Relaxed structures: F-43m NbRuSb(110) on Fm-3m CaSe(100)

2 cells of NbRuSb(110) on 3 of CaSe(100), with [1-10] along [011]; the film is strained by +2.1% and −3.7% in the plane and +1.2% along its normal. The learned potential PET-MAD placed the film on the substrate, for up to three pairs of terminations. DFT then relaxed up to 6 Å on each side of the interface, with the rest of the substrate held and the rest of the film rigid, and the same atoms of each slab alone.

The interface (21 Ca, 22 Nb, 22 Ru, 22 Sb and 21 Se atoms), relaxed in r2SCAN+rVV10:
108
Lattice="4.1864 0 0 0 12.5591 0 0 0 56" pbc="T T F"
Se 2.094 2.092 6.589
Se 2.094 6.279 6.589
Se 2.094 10.465 6.589
Ca 0.001 -0.001 6.701
Ca 0.001 4.185 6.701
Ca 0.001 8.372 6.701
Se 4.185 -0.001 9.596
Ca 2.094 2.093 9.555
Se 4.185 4.186 9.596
Ca 2.094 6.279 9.555
Se 4.185 8.372 9.596
Ca 2.094 10.466 9.555
Ca 0 0 12.534
Se 2.093 2.093 12.534
Ca 0 4.186 12.534
Se 2.093 6.279 12.534
Ca 0 8.373 12.534
Se 2.093 10.466 12.534
Se 0 0 15.494
Ca 2.093 2.093 15.494
Se 0 4.186 15.494
Ca 2.093 6.279 15.494
Se 0 8.373 15.494
Ca 2.093 10.466 15.494
Ca 0 0 18.454
Se 2.093 2.093 18.454
Ca 0 4.186 18.454
Se 2.093 6.279 18.454
Ca 0 8.373 18.454
Se 2.093 10.466 18.454
Se 0.003 0.055 21.35
Ca 2.086 10.478 21.275
Se 4.16 8.335 21.398
Ca 2.106 2.084 21.467
Ca 2.067 6.309 21.478
Se 4.185 4.207 21.578
Se 2.062 10.522 24.002
Ca 0.037 12.439 24.301
Ca 4.141 8.609 24.379
Se 2.172 1.959 24.577
Ca 0.046 4.152 24.578
Se 1.909 6.508 24.768
Sb 2.782 10.414 27.178
Nb 2.703 1.146 27.27
Ru 0.735 5.958 27.263
Nb 2.794 7.434 27.345
Sb 2.799 4.244 27.353
Ru 0.651 12.217 27.418
Nb 0.688 10.598 29.416
Sb 0.657 1.162 29.521
Ru 2.758 2.732 29.502
Nb 0.687 4.34 29.473
Sb 0.692 7.4 29.491
Ru 2.789 8.979 29.487
Nb 2.767 1.155 31.681
Sb 2.779 4.254 31.681
Ru 0.685 5.872 31.669
Nb 2.779 7.447 31.68
Sb 2.774 10.531 31.658
Ru 0.677 12.154 31.673
Sb 0.681 1.112 33.868
Ru 2.774 2.734 33.867
Nb 0.682 4.3 33.863
Sb 0.681 7.391 33.868
Ru 2.774 9.014 33.867
Nb 0.682 10.58 33.863
Nb 2.775 1.16 36.063
Sb 2.774 4.251 36.068
Ru 0.681 5.874 36.067
Nb 2.775 7.44 36.063
Sb 2.774 10.531 36.068
Ru 0.681 12.153 36.067
Sb 0.681 1.112 38.268
Ru 2.774 2.734 38.267
Nb 0.682 4.3 38.264
Sb 0.681 7.391 38.268
Ru 2.774 9.014 38.267
Nb 0.682 10.58 38.264
Nb 2.775 1.16 40.464
Sb 2.774 4.251 40.469
Ru 0.681 5.874 40.468
Nb 2.775 7.44 40.464
Sb 2.774 10.531 40.469
Ru 0.681 12.153 40.468
Sb 0.681 1.112 42.669
Ru 2.774 2.734 42.668
Nb 0.682 4.3 42.664
Sb 0.681 7.391 42.669
Ru 2.774 9.014 42.668
Nb 0.682 10.58 42.664
Nb 2.776 1.147 44.834
Ru 0.68 5.864 44.836
Nb 2.776 7.427 44.834
Ru 0.68 12.143 44.836
Sb 2.774 4.237 44.888
Sb 2.774 10.516 44.888
Sb 0.68 1.104 47.005
Sb 0.68 7.384 47.005
Ru 2.772 2.68 47.067
Nb 0.681 4.291 47.117
Ru 2.772 8.96 47.067
Nb 0.681 10.571 47.117
Nb 2.775 1.098 49.127
Ru 0.683 5.866 49.093
Nb 2.775 7.377 49.127
Ru 0.683 12.146 49.093
Sb 2.775 4.122 49.421
Sb 2.775 10.401 49.421

The strained slab of F-43m NbRuSb(110) alone (22 Nb, 22 Ru and 22 Sb atoms), relaxed in r2SCAN+rVV10:
66
Lattice="4.1864 0 0 0 12.5591 0 0 0 35.84" pbc="T T F"
Sb 2.765 4.129 6.746
Sb 2.765 10.408 6.746
Nb 2.766 1.18 7.082
Ru 0.672 5.923 7.092
Nb 2.765 7.459 7.082
Ru 0.672 12.203 7.092
Ru 2.765 2.733 9.108
Nb 0.672 4.374 9.058
Ru 2.765 9.012 9.108
Nb 0.672 10.654 9.058
Sb 0.672 1.169 9.194
Sb 0.672 7.449 9.194
Nb 2.765 1.2 11.35
Sb 2.766 4.285 11.301
Ru 0.673 5.914 11.343
Nb 2.765 7.479 11.35
Sb 2.766 10.565 11.301
Ru 0.672 12.193 11.343
Sb 0.672 1.154 13.522
Ru 2.765 2.777 13.521
Nb 0.673 4.343 13.517
Sb 0.672 7.434 13.522
Ru 2.765 9.056 13.521
Nb 0.673 10.622 13.517
Nb 2.766 1.203 15.717
Sb 2.765 4.294 15.722
Ru 0.672 5.916 15.721
Nb 2.766 7.482 15.717
Sb 2.765 10.573 15.722
Ru 0.672 12.196 15.721
Sb 0.672 1.154 17.922
Ru 2.765 2.777 17.921
Nb 0.673 4.343 17.918
Sb 0.672 7.434 17.922
Ru 2.765 9.056 17.921
Nb 0.673 10.622 17.918
Nb 2.766 1.203 20.118
Sb 2.765 4.294 20.123
Ru 0.672 5.916 20.122
Nb 2.766 7.482 20.118
Sb 2.765 10.573 20.123
Ru 0.672 12.196 20.122
Sb 0.672 1.154 22.323
Ru 2.765 2.777 22.322
Nb 0.673 4.343 22.318
Sb 0.672 7.434 22.323
Ru 2.765 9.056 22.322
Nb 0.673 10.622 22.318
Nb 2.767 1.19 24.488
Sb 2.765 4.279 24.542
Ru 0.671 5.907 24.49
Nb 2.767 7.469 24.488
Sb 2.765 10.559 24.542
Ru 0.671 12.186 24.49
Sb 0.671 1.147 26.659
Ru 2.763 2.723 26.722
Sb 0.671 7.426 26.659
Ru 2.763 9.002 26.722
Nb 0.672 4.334 26.771
Nb 0.672 10.613 26.771
Ru 0.674 5.909 28.748
Ru 0.674 12.188 28.748
Nb 2.766 1.14 28.782
Nb 2.766 7.42 28.782
Sb 2.765 4.164 29.075
Sb 2.765 10.444 29.075
